Relaxed crystal structures

P4O9 (R-3c), relaxed in r2SCAN+rVV10:
{"group": "R-3c", "cell": {"a": 9.487, "c": 24.557}, "sites": [["P", "12c", 0, 0, 0.0738], ["P", "36f", 0.059, 0.1934, 0.1718], ["O", "36f", 0.017, 0.4357, 0.6387], ["O", "36f", 0.0513, 0.1703, 0.8088], ["O", "36f", 0.0507, 0.1725, 0.1083]]}

Ca2P6O17 (P21), relaxed in r2SCAN+rVV10:
{"group": "P2_1", "cell": {"a": 5.682, "b": 18.172, "c": 7.66, "beta": 111.45}, "sites": [["Ca", "2a", 0.0948, 0, 0.1099], ["Ca", "2a", 0.0959, 0.6447, 0.6048], ["P", "2a", 0.2728, 0.4045, 0.3288], ["P", "2a", 0.282, 0.242, 0.8268], ["P", "2a", 0.3013, 0.3946, 0.7224], ["P", "2a", 0.3059, 0.2506, 0.2203], ["P", "2a", 0.4787, 0.0431, 0.5643], ["P", "2a", 0.4962, 0.6032, 0.0483], ["O", "2a", 0.0647, 0.436, 0.1706], ["O", "2a", 0.0726, 0.2136, 0.6648], ["O", "2a", 0.0817, 0.4071, 0.7775], ["O", "2a", 0.0887, 0.2333, 0.2744], ["O", "2a", 0.1899, 0.3841, 0.4962], ["O", "2a", 0.1976, 0.2606, 0.9942], ["O", "2a", 0.2308, 0.0596, 0.4119], ["O", "2a", 0.2391, 0.5835, 0.913], ["O", "2a", 0.2778, 0.0915, 1.0001], ["O", "2a", 0.2818, 0.569, 0.4482], ["O", "2a", 0.399, 0.3344, 0.2831], ["O", "2a", 0.414, 0.3128, 0.7886], ["O", "2a", 0.4616, 0.7062, 0.7193], ["O", "2a", 0.4803, 0.945, 0.2208], ["O", "2a", 0.4512, 0.0651, 0.7558], ["O", "2a", 0.4813, 0.6895, 0.0996], ["O", "2a", 0.486, 0.9544, 0.59]]}

P4O7S (P-1), relaxed in r2SCAN+rVV10:
{"group": "P-1", "cell": {"a": 6.654, "b": 7.1, "c": 7.942, "alpha": 92.94, "beta": 104.65, "gamma": 94.32}, "sites": [["P", "2i", 0.132, 0.2692, 0.2765], ["P", "2i", 0.2063, 0.0244, 0.8504], ["P", "2i", 0.2387, 0.7493, 0.5907], ["P", "2i", 0.2765, 0.6424, 0.9452], ["O", "2i", -0.0078, 0.7093, 0.5639], ["O", "2i", 0.034, 0.0455, 0.2027], ["O", "2i", 0.0219, 0.6189, 0.8708], ["O", "2i", 0.256, 0.2229, 0.9113], ["O", "2i", 0.2795, 0.9657, 0.6788], ["O", "2i", 0.3078, 0.8798, 0.9844], ["O", "2i", 0.337, 0.6325, 0.7531], ["S", "2i", 0.3409, 0.7116, 0.3925]]}

P4O7S (P-1), relaxed in r2SCAN:
{"group": "P-1", "cell": {"a": 6.909, "b": 7.301, "c": 8.33, "alpha": 93.9, "beta": 105.39, "gamma": 95.72}, "sites": [["P", "2i", 0.1223, 0.277, 0.267], ["P", "2i", 0.2055, 0.0179, 0.8643], ["P", "2i", 0.2336, 0.757, 0.6068], ["P", "2i", 0.2759, 0.6463, 0.9421], ["O", "2i", -0.0045, 0.7093, 0.5808], ["O", "2i", 0.0276, 0.0575, 0.1894], ["O", "2i", 0.0284, 0.6156, 0.8711], ["O", "2i", 0.2547, 0.2114, 0.9289], ["O", "2i", 0.2741, 0.9668, 0.6989], ["O", "2i", 0.3061, 0.8772, 0.988], ["O", "2i", 0.3313, 0.6426, 0.7585], ["S", "2i", 0.327, 0.7295, 0.4152]]}

SbPO4 (P21/m), relaxed in r2SCAN+rVV10:
{"group": "P2_1/m", "cell": {"a": 4.728, "b": 6.761, "c": 5.069, "beta": 94.91}, "sites": [["Sb", "2e", 0.2044, 0.25, 0.1733], ["P", "2e", 0.7227, 0.25, 0.6083], ["O", "2e", 0.3948, 0.25, 0.5523], ["O", "2e", 0.8277, 0.25, 0.3251], ["O", "4f", 0.1758, 0.5698, 0.2301]]}

Na5P3O10 (C2/c), relaxed in r2SCAN+rVV10:
{"group": "C2/c", "cell": {"a": 15.77, "b": 5.169, "c": 11.121, "beta": 92.3}, "sites": [["Na", "4c", 0.25, 0.25, 0], ["Na", "8f", 0.0366, 0.2407, 0.9596], ["Na", "8f", 0.1578, 0.2358, 0.7095], ["P", "4e", 0, 0.2003, 0.25], ["P", "8f", 0.1471, 0.3039, 0.4021], ["O", "8f", 0.0404, 0.05, 0.1521], ["O", "8f", 0.0664, 0.4032, 0.3078], ["O", "8f", 0.1184, 0.4109, 0.5212], ["O", "8f", 0.1497, 0.0123, 0.3931], ["O", "8f", 0.2213, 0.4473, 0.3525]]}

K5P3O10 (C2/c), relaxed in r2SCAN+rVV10:
{"group": "C2/c", "cell": {"a": 16.994, "b": 5.8, "c": 12.177, "beta": 93.47}, "sites": [["K", "4c", 0.25, 0.25, 0], ["K", "8f", 0.0346, 0.2421, 0.9575], ["K", "8f", 0.1597, 0.2344, 0.7043], ["P", "4e", 0, 0.1982, 0.25], ["P", "8f", 0.1402, 0.2994, 0.3933], ["O", "8f", 0.0404, 0.0653, 0.1639], ["O", "8f", 0.0607, 0.3777, 0.3093], ["O", "8f", 0.1175, 0.3884, 0.5045], ["O", "8f", 0.1471, 0.04, 0.3861], ["O", "8f", 0.2058, 0.4367, 0.3463]]}
